Relaxed structures: Fm-3m BaO(100) on P42/mmc PtS(110)

8 cells of BaO(100) on 4 of PtS(110), with [01-1] along [1-1-1]; the film is strained by +1.6% and −2.6% in the plane and +0.6% along its normal. The learned potential PET-MAD placed the film on the substrate, for up to three pairs of terminations. DFT then relaxed up to 6 Å on each side of the interface, with the rest of the substrate held and the rest of the film rigid, and the same atoms of each slab alone.

The interface (56 Ba, 56 O, 72 Pt and 72 S atoms), relaxed in r2SCAN+rVV10:
256
Lattice="4.9164 6.1213 0 -9.8329 12.2425 0 0 0 53.76" pbc="T T F"
Pt -1.615 5.683 7.101
Pt 3.301 5.683 7.101
Pt -6.532 11.804 7.101
Pt -1.615 11.804 7.101
S -0.203 1.291 7.169
S 0.184 4.382 7.178
S -5.119 7.413 7.169
S -0.203 7.413 7.169
S -4.732 10.504 7.178
S 0.184 10.504 7.178
S -5.12 13.534 7.169
S -4.732 16.625 7.178
Pt -1.168 2.947 8.431
Pt -6.084 9.069 8.431
Pt -1.168 9.069 8.431
Pt -6.084 15.19 8.431
Pt -3.781 6.05 8.537
Pt 1.136 6.05 8.537
Pt -8.697 12.171 8.537
Pt -3.781 12.172 8.537
S -2.407 4.539 9.726
S 2.509 4.539 9.726
S -2.499 7.635 9.709
S 2.417 7.635 9.709
S -7.323 10.661 9.726
S -2.407 10.661 9.726
S -7.415 13.756 9.709
S -2.499 13.756 9.709
Pt -1.21 6.115 10.913
Pt 3.706 6.115 10.913
Pt -6.127 12.236 10.913
Pt -1.21 12.236 10.913
Pt 1.247 3.052 10.955
Pt -3.669 9.173 10.955
Pt 1.247 9.173 10.955
Pt -3.669 15.294 10.955
S 0 1.53 12.158
S 0 4.591 12.158
S -4.916 7.652 12.158
S 0 7.652 12.158
S -4.916 10.712 12.158
S 0 10.712 12.158
S -4.916 13.773 12.158
S -4.916 16.834 12.158
Pt -1.229 3.061 13.387
Pt -3.687 6.121 13.387
Pt 1.229 6.121 13.387
Pt -6.145 9.182 13.387
Pt -1.229 9.182 13.387
Pt -8.604 12.242 13.387
Pt -3.687 12.242 13.387
Pt -6.145 15.303 13.387
S -2.458 4.591 14.616
S 2.458 4.591 14.616
S -2.458 7.652 14.616
S 2.458 7.652 14.616
S -7.375 10.712 14.616
S -2.458 10.712 14.616
S -7.375 13.773 14.616
S -2.458 13.773 14.616
Pt 1.229 3.061 15.845
Pt -1.229 6.121 15.845
Pt 3.687 6.121 15.845
Pt -3.687 9.182 15.845
Pt 1.229 9.182 15.845
Pt -6.145 12.242 15.845
Pt -1.229 12.242 15.845
Pt -3.687 15.303 15.845
S 0 1.53 17.074
S 0 4.591 17.074
S -4.916 7.652 17.074
S 0 7.652 17.074
S -4.916 10.712 17.074
S 0 10.712 17.074
S -4.916 13.773 17.074
S -4.916 16.834 17.074
Pt -1.229 3.061 18.303
Pt -3.687 6.121 18.303
Pt 1.229 6.121 18.303
Pt -6.145 9.182 18.303
Pt -1.229 9.182 18.303
Pt -8.604 12.242 18.303
Pt -3.687 12.242 18.303
Pt -6.145 15.303 18.303
S -2.458 4.591 19.533
S 2.458 4.591 19.533
S -2.458 7.652 19.533
S 2.458 7.652 19.533
S -7.375 10.712 19.533
S -2.458 10.712 19.533
S -7.375 13.773 19.533
S -2.458 13.773 19.533
Pt 1.229 3.061 20.762
Pt -1.229 6.121 20.762
Pt 3.687 6.121 20.762
Pt -3.687 9.182 20.762
Pt 1.229 9.182 20.762
Pt -6.145 12.242 20.762
Pt -1.229 12.242 20.762
Pt -3.687 15.303 20.762
S 0 1.53 21.991
S 0 4.591 21.991
S -4.916 7.652 21.991
S 0 7.652 21.991
S -4.916 10.712 21.991
S 0 10.712 21.991
S -4.916 13.773 21.991
S -4.916 16.834 21.991
Pt -1.232 3.056 23.188
Pt -3.665 6.135 23.192
Pt 1.235 6.101 23.208
Pt -6.162 9.184 23.212
Pt -1.206 9.181 23.242
Pt -8.608 12.241 23.235
Pt -3.674 12.238 23.21
Pt -6.152 15.303 23.228
S -2.454 4.607 24.386
S 2.47 7.618 24.402
S -2.469 13.773 24.432
S 2.406 4.573 24.466
S -2.455 7.655 24.453
S -7.415 10.688 24.462
S -2.455 10.711 24.451
S -7.355 13.758 24.459
Pt 1.08 9.222 25.497
Pt -3.757 9.182 25.613
Pt 1.21 3.022 25.695
Pt 3.754 6.021 25.697
Pt -1.255 6.118 25.711
Pt -6.11 12.188 25.69
Pt -1.197 12.267 25.662
Pt -3.775 15.243 25.654
Pt -1.62 2.62 26.83
S 0.067 10.757 26.829
S 0.205 1.324 26.94
S -5.018 7.741 26.88
S -0.124 7.761 26.901
S -4.997 10.607 26.914
S -4.947 13.739 26.925
S -5.135 16.591 26.941
S -0.251 4.419 26.962
Pt -6.581 15.04 27.846
Pt -6.403 9.165 27.99
Pt -1.149 9.443 28.17
O -7.614 14.635 29.53
Ba 2.221 5.365 29.63
Ba -7.436 11.976 29.592
O -7.156 9.243 29.849
O -1.626 10.052 30.005
Ba 1.471 10.264 29.975
Ba -1.446 12.651 29.961
Ba -0.432 2.116 30.066
Ba -1.134 7.019 30.122
Ba -4.192 9.724 30.115
Ba -4.726 14.839 30.205
O -3.881 6.857 30.34
O 1.741 7.688 30.311
O -5.167 17.747 30.294
O -0.955 4.601 30.4
O -4.971 12.225 30.366
O -1.733 12.69 32.569
O -1.099 7.352 32.742
O -0.378 2.01 32.824
O -4.239 9.584 32.809
Ba -1.396 9.981 32.849
O 1.217 10.308 32.824
O -4.776 14.954 32.849
Ba -5.116 17.673 32.841
Ba -0.726 4.626 32.932
O 1.944 4.943 32.92
Ba -3.855 6.887 32.864
Ba 1.701 7.663 32.855
Ba -6.953 9.281 32.856
Ba -4.534 12.262 32.856
Ba -7.538 14.571 32.853
O -7.323 11.887 32.959
Ba -0.495 1.952 35.636
O -0.802 4.63 35.636
Ba 1.964 5.013 35.636
O -3.875 6.926 35.636
Ba -1.109 7.308 35.636
O 1.656 7.691 35.636
O -6.947 9.221 35.636
Ba -4.182 9.604 35.636
O -1.416 9.986 35.636
Ba 1.349 10.369 35.636
Ba -7.255 11.899 35.636
O -4.489 12.282 35.636
Ba -1.724 12.664 35.636
O -7.562 14.577 35.636
Ba -4.796 14.96 35.636
O -5.104 17.638 35.636
O -0.495 1.952 38.411
Ba -0.802 4.63 38.411
O 1.964 5.013 38.411
Ba -3.875 6.926 38.411
O -1.109 7.308 38.411
Ba 1.656 7.691 38.411
Ba -6.947 9.221 38.411
O -4.182 9.604 38.411
Ba -1.416 9.986 38.411
O 1.349 10.369 38.411
O -7.255 11.899 38.411
Ba -4.489 12.282 38.411
O -1.724 12.664 38.411
Ba -7.562 14.577 38.411
O -4.796 14.96 38.411
Ba -5.104 17.638 38.411
Ba -0.495 1.952 41.187
O -0.802 4.63 41.187
Ba 1.964 5.013 41.187
O -3.875 6.926 41.187
Ba -1.109 7.308 41.187
O 1.656 7.691 41.187
O -6.947 9.221 41.187
Ba -4.182 9.604 41.187
O -1.416 9.986 41.187
Ba 1.349 10.369 41.187
Ba -7.255 11.899 41.187
O -4.489 12.282 41.187
Ba -1.724 12.664 41.187
O -7.562 14.577 41.187
Ba -4.796 14.96 41.187
O -5.104 17.638 41.187
O -0.511 1.95 44.038
Ba -0.798 4.632 43.976
O 1.947 5.01 44.038
Ba -3.871 6.927 43.976
O -1.125 7.306 44.038
Ba 1.66 7.692 43.976
Ba -6.943 9.223 43.976
O -4.198 9.601 44.038
Ba -1.412 9.988 43.976
O 1.333 10.367 44.038
O -7.271 11.897 44.038
Ba -4.485 12.283 43.976
O -1.74 12.662 44.038
Ba -7.558 14.579 43.976
O -4.813 14.957 44.038
Ba -5.1 17.639 43.976
O -0.806 4.618 46.575
O -3.879 6.914 46.575
O 1.652 7.679 46.575
O -6.952 9.209 46.575
O -1.421 9.974 46.575
O -4.494 12.27 46.575
O -7.566 14.565 46.575
O -5.108 17.626 46.575
Ba -0.496 1.948 46.721
Ba 1.962 5.009 46.721
Ba -1.111 7.305 46.721
Ba -4.184 9.6 46.721
Ba 1.347 10.365 46.721
Ba -7.257 11.896 46.721
Ba -1.726 12.661 46.721
Ba -4.798 14.956 46.721

The strained slab of Fm-3m BaO(100) alone (56 Ba and 56 O atoms), relaxed in r2SCAN+rVV10:
112
Lattice="4.9164 6.1213 0 -9.8329 12.2425 0 0 0 30.24" pbc="T T F"
Ba -0.529 1.953 6.818
Ba 1.933 5.014 6.817
Ba -1.139 7.313 6.818
Ba -4.215 9.606 6.818
Ba 1.321 10.374 6.817
Ba -7.285 11.903 6.816
Ba -1.754 12.665 6.818
Ba -4.826 14.963 6.819
O -0.833 4.639 6.959
O -3.906 6.932 6.959
O 1.629 7.699 6.959
O -6.976 9.23 6.96
O -1.447 9.995 6.96
O -4.52 12.289 6.96
O -7.587 14.587 6.96
O -5.134 17.647 6.959
O -0.516 1.96 9.474
O 1.942 5.02 9.474
O -1.13 7.316 9.474
O -4.205 9.611 9.475
O 1.327 10.376 9.475
O -7.276 11.907 9.474
O -1.745 12.672 9.474
O -4.818 14.967 9.475
Ba -0.826 4.636 9.56
Ba -3.9 6.931 9.56
Ba 1.631 7.696 9.559
Ba -6.972 9.227 9.559
Ba -1.44 9.993 9.559
Ba -4.515 12.287 9.56
Ba -7.588 14.582 9.559
Ba -5.129 17.643 9.56
Ba -0.508 1.962 12.35
O -0.816 4.64 12.35
Ba 1.95 5.022 12.35
O -3.888 6.935 12.35
Ba -1.123 7.318 12.35
O 1.643 7.7 12.35
O -6.961 9.231 12.35
Ba -4.196 9.613 12.35
O -1.43 9.996 12.35
Ba 1.335 10.378 12.35
Ba -7.268 11.909 12.35
O -4.503 12.291 12.35
Ba -1.737 12.674 12.35
O -7.576 14.587 12.35
Ba -4.81 14.969 12.35
O -5.117 17.647 12.35
O -0.508 1.962 15.125
Ba -0.816 4.64 15.125
O 1.95 5.022 15.125
Ba -3.888 6.935 15.125
O -1.123 7.318 15.125
Ba 1.643 7.7 15.125
Ba -6.961 9.231 15.125
O -4.196 9.613 15.125
Ba -1.43 9.996 15.125
O 1.335 10.378 15.125
O -7.268 11.909 15.125
Ba -4.503 12.291 15.125
O -1.737 12.674 15.125
Ba -7.576 14.587 15.125
O -4.81 14.969 15.125
Ba -5.117 17.647 15.125
Ba -0.508 1.962 17.901
O -0.816 4.64 17.901
Ba 1.95 5.022 17.901
O -3.888 6.935 17.901
Ba -1.123 7.318 17.901
O 1.643 7.7 17.901
O -6.961 9.231 17.901
Ba -4.196 9.613 17.901
O -1.43 9.996 17.901
Ba 1.335 10.378 17.901
Ba -7.268 11.909 17.901
O -4.503 12.291 17.901
Ba -1.737 12.674 17.901
O -7.576 14.587 17.901
Ba -4.81 14.969 17.901
O -5.117 17.647 17.901
Ba -0.812 4.641 20.69
Ba -3.884 6.937 20.69
Ba 1.647 7.702 20.69
Ba -6.957 9.232 20.69
Ba -1.426 9.997 20.69
Ba -4.499 12.293 20.69
Ba -7.572 14.588 20.69
Ba -5.114 17.649 20.69
O -0.525 1.959 20.752
O 1.934 5.02 20.752
O -1.139 7.316 20.752
O -4.212 9.611 20.752
O 1.319 10.376 20.752
O -7.285 11.906 20.752
O -1.754 12.672 20.752
O -4.826 14.967 20.752
O -0.82 4.628 23.289
O -3.893 6.923 23.289
O 1.638 7.688 23.289
O -6.966 9.219 23.289
O -1.435 9.984 23.289
O -4.507 12.279 23.289
O -7.58 14.575 23.289
O -5.122 17.635 23.289
Ba -0.51 1.958 23.435
Ba 1.948 5.019 23.435
Ba -1.125 7.314 23.435
Ba -4.198 9.61 23.435
Ba 1.333 10.375 23.435
Ba -7.27 11.905 23.435
Ba -1.739 12.67 23.435
Ba -4.812 14.966 23.435
